Relaxed structures: P63/mmc LiO(0001) on R-3m CuInO2(11-20)

8 cells of LiO(0001) on 2 of CuInO2(11-20), with [2-1-10] along [1-10-1]; the film is strained by +2.5% and −3.1% in the plane and +0.2% along its normal. The learned potential PET-MAD placed the film on the substrate, for up to three pairs of terminations. DFT then relaxed up to 6 Å on each side of the interface, with the rest of the substrate held and the rest of the film rigid, and the same atoms of each slab alone.

The interface (28 Cu, 28 In, 80 Li and 136 O atoms), relaxed in r2SCAN+rVV10:
272
Lattice="1.9048 5.786 0 -9.5242 5.786 0 0 0 56" pbc="T T F"
O -6.49 3.952 7.592
O -0.775 3.952 7.592
O -6.843 7.596 7.603
O -1.129 7.596 7.603
Cu -6.668 5.774 7.722
Cu -0.953 5.774 7.722
In -8.572 8.666 7.688
In -2.858 8.666 7.688
In -1.905 2.888 9.119
In -5.714 8.674 9.119
O -0.039 1.803 9.265
O -3.771 3.97 9.259
Cu -3.812 5.779 9.335
Cu 1.902 5.779 9.335
O -3.849 7.589 9.265
O -7.581 9.756 9.259
O -2.855 1.829 10.843
O -0.954 3.953 10.84
Cu -6.662 5.783 10.831
Cu -0.948 5.783 10.831
O -6.664 7.615 10.843
O -4.763 9.739 10.84
In -8.571 8.677 10.871
In -2.857 8.677 10.871
Cu 0 0 12.487
O 0 1.831 12.487
In -1.905 2.893 12.487
O -3.81 3.955 12.487
Cu -3.81 5.786 12.487
O -3.81 7.617 12.487
In -5.715 8.679 12.487
O -7.619 9.741 12.487
O -2.857 1.831 14.137
In -4.762 2.893 14.137
In 0.952 2.893 14.137
O -0.952 3.955 14.137
Cu -6.667 5.786 14.137
Cu -0.952 5.786 14.137
O -6.667 7.617 14.137
O -4.762 9.741 14.137
Cu 0 0 15.786
O 0 1.831 15.786
In -1.905 2.893 15.786
O -3.81 3.955 15.786
Cu -3.81 5.786 15.786
O -3.81 7.617 15.786
In -5.715 8.679 15.786
O -7.619 9.741 15.786
O -2.857 1.831 17.436
In -4.762 2.893 17.436
In 0.952 2.893 17.436
O -0.952 3.955 17.436
Cu -6.667 5.786 17.436
Cu -0.952 5.786 17.436
O -6.667 7.617 17.436
O -4.762 9.741 17.436
Cu 0 0 19.086
O 0 1.831 19.086
In -1.905 2.893 19.086
O -3.81 3.955 19.086
Cu -3.81 5.786 19.086
O -3.81 7.617 19.086
In -5.715 8.679 19.086
O -7.619 9.741 19.086
O -2.857 1.831 20.735
In -4.762 2.893 20.735
In 0.952 2.893 20.735
O -0.952 3.955 20.735
Cu -6.667 5.786 20.735
Cu -0.952 5.786 20.735
O -6.667 7.617 20.735
O -4.762 9.741 20.735
Cu 0 0 22.385
O 0 1.831 22.385
In -1.905 2.893 22.385
O -3.81 3.955 22.385
Cu -3.81 5.786 22.385
O -3.81 7.617 22.385
In -5.715 8.679 22.385
O -7.619 9.741 22.385
O -2.857 1.831 24.035
In -4.762 2.893 24.035
In 0.952 2.893 24.035
O -0.952 3.955 24.035
Cu -6.667 5.786 24.035
Cu -0.952 5.786 24.035
O -6.667 7.617 24.035
O -4.762 9.741 24.035
O -0.027 1.813 25.645
O -3.785 3.986 25.633
Cu -3.779 5.818 25.649
In -1.908 2.895 25.712
Cu 1.868 5.766 25.667
O -3.803 7.646 25.666
In -5.722 8.685 25.676
O -7.637 9.723 25.661
Cu -6.659 5.798 27.248
In 0.908 2.835 27.319
In -4.736 2.989 27.31
Cu -0.979 5.792 27.33
O -6.669 7.598 27.315
O -4.765 9.782 27.298
O -2.882 1.834 27.375
O -0.965 3.967 27.384
Cu -3.737 5.876 28.246
Cu 1.748 5.739 28.324
O -7.514 9.75 28.715
O -0.177 1.739 28.798
O -3.665 4.084 28.81
O -3.904 7.658 28.767
In -5.707 8.691 28.933
In -1.931 2.885 29.097
Li -2.906 8.079 30.275
Li -3.849 5.066 30.42
Li -8.968 6.782 30.379
Li -8.17 9.624 30.388
O -1.112 7.568 30.837
O -6.438 9.079 31.023
O -2.118 4.615 31.12
O 0.132 2.627 31.242
O -5.121 3.948 31.244
O 1.155 5.502 31.211
O -7.332 6.209 31.197
O -4.108 6.835 31.247
Li -1.236 1.41 31.813
Li -0.344 4.405 31.821
Li -5.637 5.742 31.775
Li -2.343 6.356 31.832
Li -4.555 8.56 31.912
Li -6.632 10.764 31.91
Li -3.397 3.515 31.995
Li -7.63 7.878 31.984
O -2.939 1.815 32.375
O -6.232 9.013 32.538
O -2.034 4.677 32.652
O 1.116 5.486 32.736
O -7.289 6.188 32.727
O 0.159 2.632 32.757
O -5.122 3.989 32.759
O -4.124 6.861 32.764
Li -1.529 3.096 33.809
Li -6.813 4.534 33.814
Li -3.794 5.225 33.81
Li -0.624 5.952 33.814
Li -9.008 6.677 33.807
Li -5.888 7.343 33.804
Li -2.901 8.097 33.84
Li -8.086 9.6 33.83
O -1.234 1.398 34.941
O -3.374 3.558 34.94
O -0.276 4.294 34.948
O -2.418 6.456 34.94
O -7.66 7.908 34.944
O -4.57 8.625 34.945
O -6.709 10.797 34.944
O -5.515 5.728 34.951
Li -2.971 1.848 35.705
Li 0.125 2.571 35.705
Li -5.114 4.018 35.705
Li -2.018 4.741 35.705
Li 1.077 5.464 35.705
Li -7.257 6.187 35.705
Li -4.161 6.911 35.705
Li -6.304 9.08 35.705
O -1.231 1.39 36.474
O -3.374 3.56 36.474
O -0.279 4.283 36.474
O -5.517 5.73 36.474
O -2.422 6.453 36.474
O -7.66 7.9 36.474
O -4.564 8.623 36.474
O -6.707 10.793 36.474
Li -1.622 3.058 37.6
Li -6.861 4.505 37.6
Li -3.765 5.228 37.6
Li -0.67 5.952 37.6
Li -9.004 6.675 37.6
Li -5.908 7.398 37.6
Li -2.813 8.121 37.6
Li -8.051 9.568 37.6
O -2.966 1.833 38.724
O 0.13 2.556 38.724
O -5.108 4.003 38.724
O -2.013 4.726 38.724
O 1.082 5.449 38.724
O -7.251 6.173 38.724
O -4.156 6.896 38.724
O -6.299 9.066 38.724
Li -1.226 1.377 39.494
Li -3.369 3.546 39.494
Li -0.274 4.27 39.494
Li -5.512 5.716 39.494
Li -2.417 6.439 39.494
Li -7.655 7.886 39.494
Li -4.56 8.609 39.494
Li -6.703 10.779 39.494
O -2.965 1.834 40.264
O 0.13 2.557 40.264
O -5.108 4.004 40.264
O -2.013 4.727 40.264
O 1.082 5.45 40.264
O -7.251 6.173 40.264
O -4.156 6.897 40.264
O -6.299 9.066 40.264
Li -1.622 3.059 41.388
Li -6.861 4.505 41.388
Li -3.765 5.229 41.388
Li -0.67 5.952 41.388
Li -9.004 6.675 41.388
Li -5.908 7.398 41.388
Li -2.813 8.122 41.388
Li -8.051 9.568 41.388
O -1.231 1.391 42.514
O -3.374 3.561 42.514
O -0.279 4.284 42.514
O -5.517 5.731 42.514
O -2.422 6.454 42.514
O -7.66 7.9 42.514
O -4.565 8.624 42.514
O -6.708 10.793 42.514
Li -2.971 1.848 43.284
Li 0.125 2.571 43.284
Li -5.114 4.018 43.284
Li -2.018 4.741 43.284
Li 1.077 5.464 43.284
Li -7.257 6.187 43.284
Li -4.161 6.911 43.284
Li -6.304 9.08 43.284
O -1.231 1.39 44.053
O -3.374 3.56 44.053
O -0.279 4.283 44.053
O -5.517 5.73 44.053
O -2.422 6.453 44.053
O -7.66 7.9 44.053
O -4.564 8.623 44.053
O -6.707 10.793 44.053
Li -1.637 3.062 45.173
Li -6.876 4.508 45.173
Li -3.747 5.223 45.165
Li -0.685 5.955 45.173
Li -8.986 6.67 45.165
Li -5.923 7.401 45.173
Li -2.795 8.116 45.165
Li -8.033 9.562 45.165
O 0.104 2.552 46.196
O -5.134 3.999 46.196
O 1.057 5.445 46.196
O -4.182 6.892 46.196
O -2.934 1.848 46.347
O -1.981 4.742 46.347
O -7.22 6.188 46.347
O -6.267 9.081 46.347
Li -1.146 1.328 46.953
Li -0.194 4.221 46.953
Li -5.432 5.668 46.953
Li -4.48 8.561 46.953
Li -3.462 3.604 47.211
Li -2.51 6.497 47.211
Li -7.748 7.944 47.211
Li -6.796 10.837 47.211
O 0.048 2.531 47.723
O -5.19 3.977 47.723
O 1.001 5.424 47.723
O -4.238 6.87 47.723
O -2.898 1.844 47.873
O -1.946 4.737 47.873
O -7.184 6.183 47.873
O -6.232 9.076 47.873
Li -1.564 3.021 48.456
Li -6.802 4.467 48.456
Li -0.611 5.914 48.456
Li -5.849 7.36 48.456

The strained slab of P63/mmc LiO(0001) alone (80 Li and 80 O atoms), relaxed in r2SCAN+rVV10:
160
Lattice="1.9048 5.786 0 -9.5242 5.786 0 0 0 32" pbc="T T F"
Li -3.725 5.204 7.01
Li -8.963 6.651 7.009
Li -2.772 8.097 7.009
Li -8.01 9.544 7.009
O 0.17 2.585 7.577
O -5.069 4.032 7.578
O 1.122 5.478 7.578
O -4.116 6.925 7.578
O -2.118 4.715 7.755
O -7.356 6.162 7.755
O -1.165 7.608 7.755
O -6.403 9.055 7.755
Li -1.341 1.452 8.263
Li -0.388 4.345 8.263
Li -5.627 5.791 8.263
Li -4.674 8.684 8.263
Li -3.298 3.507 8.537
Li -2.346 6.4 8.536
Li -7.584 7.847 8.536
Li -6.632 10.74 8.536
O 0.151 2.582 9.102
O -5.087 4.029 9.102
O 1.104 5.476 9.102
O -4.135 6.922 9.102
O -2.994 1.835 9.278
O -2.041 4.728 9.278
O -7.28 6.175 9.278
O -6.327 9.068 9.278
Li -1.614 3.062 10.331
Li -6.852 4.509 10.331
Li -3.791 5.242 10.314
Li -0.661 5.955 10.331
Li -9.028 6.688 10.314
Li -5.899 7.402 10.331
Li -2.838 8.134 10.315
Li -8.076 9.581 10.314
O -1.243 1.399 11.444
O -3.392 3.571 11.448
O -0.29 4.292 11.445
O -5.529 5.738 11.444
O -2.439 6.464 11.448
O -7.678 7.911 11.448
O -4.576 8.631 11.444
O -6.725 10.804 11.448
Li -2.986 1.855 12.206
Li 0.109 2.579 12.206
Li -5.129 4.025 12.206
Li -2.034 4.748 12.206
Li 1.062 5.471 12.206
Li -7.272 6.195 12.206
Li -4.177 6.918 12.206
Li -6.32 9.088 12.206
O -1.247 1.398 12.975
O -3.389 3.567 12.975
O -0.294 4.291 12.975
O -5.532 5.737 12.975
O -2.437 6.46 12.975
O -7.675 7.907 12.975
O -4.58 8.63 12.975
O -6.723 10.8 12.975
Li -1.638 3.066 14.101
Li -6.876 4.512 14.101
Li -3.781 5.236 14.101
Li -0.686 5.959 14.101
Li -9.019 6.682 14.101
Li -5.924 7.405 14.101
Li -2.828 8.129 14.101
Li -8.067 9.575 14.101
O -2.981 1.84 15.225
O 0.114 2.564 15.225
O -5.124 4.01 15.225
O -2.029 4.733 15.225
O 1.067 5.457 15.225
O -7.267 6.18 15.225
O -4.171 6.903 15.225
O -6.314 9.073 15.225
Li -1.242 1.384 15.995
Li -3.385 3.554 15.995
Li -0.289 4.277 15.995
Li -5.528 5.723 15.995
Li -2.432 6.447 15.995
Li -7.671 7.893 15.995
Li -4.575 8.616 15.995
Li -6.718 10.786 15.995
O -2.981 1.841 16.764
O 0.115 2.564 16.764
O -5.124 4.011 16.764
O -2.028 4.734 16.764
O 1.067 5.457 16.764
O -7.267 6.181 16.764
O -4.171 6.904 16.764
O -6.314 9.074 16.764
Li -1.638 3.066 17.889
Li -6.876 4.513 17.889
Li -3.781 5.236 17.889
Li -0.685 5.959 17.889
Li -9.019 6.683 17.889
Li -5.924 7.406 17.889
Li -2.828 8.129 17.889
Li -8.067 9.575 17.889
O -1.247 1.398 19.015
O -3.39 3.568 19.015
O -0.294 4.291 19.015
O -5.533 5.738 19.015
O -2.437 6.461 19.015
O -7.676 7.908 19.015
O -4.58 8.631 19.015
O -6.723 10.801 19.015
Li -2.986 1.855 19.785
Li 0.109 2.579 19.785
Li -5.129 4.025 19.785
Li -2.034 4.748 19.785
Li 1.062 5.471 19.785
Li -7.272 6.195 19.785
Li -4.177 6.918 19.785
Li -6.32 9.088 19.785
O -1.247 1.398 20.554
O -3.389 3.567 20.554
O -0.294 4.291 20.554
O -5.532 5.737 20.554
O -2.437 6.46 20.554
O -7.675 7.907 20.554
O -4.58 8.63 20.554
O -6.723 10.8 20.554
Li -1.653 3.069 21.674
Li -6.891 4.516 21.674
Li -3.763 5.23 21.666
Li -0.7 5.962 21.674
Li -9.001 6.677 21.666
Li -5.939 7.409 21.674
Li -2.81 8.123 21.666
Li -8.049 9.57 21.666
O 0.089 2.56 22.697
O -5.15 4.006 22.697
O 1.041 5.453 22.697
O -4.197 6.899 22.697
O -2.949 1.856 22.848
O -1.997 4.749 22.848
O -7.235 6.195 22.848
O -6.283 9.088 22.848
Li -1.162 1.335 23.454
Li -0.209 4.229 23.454
Li -5.448 5.675 23.454
Li -4.495 8.568 23.454
Li -3.478 3.611 23.712
Li -2.525 6.504 23.712
Li -7.764 7.951 23.712
Li -6.811 10.844 23.712
O 0.033 2.538 24.224
O -5.206 3.985 24.224
O 0.985 5.431 24.224
O -4.253 6.878 24.224
O -2.914 1.851 24.374
O -1.962 4.744 24.374
O -7.2 6.191 24.374
O -6.248 9.084 24.374
Li -1.579 3.028 24.957
Li -6.817 4.474 24.957
Li -0.627 5.921 24.957
Li -5.865 7.367 24.957
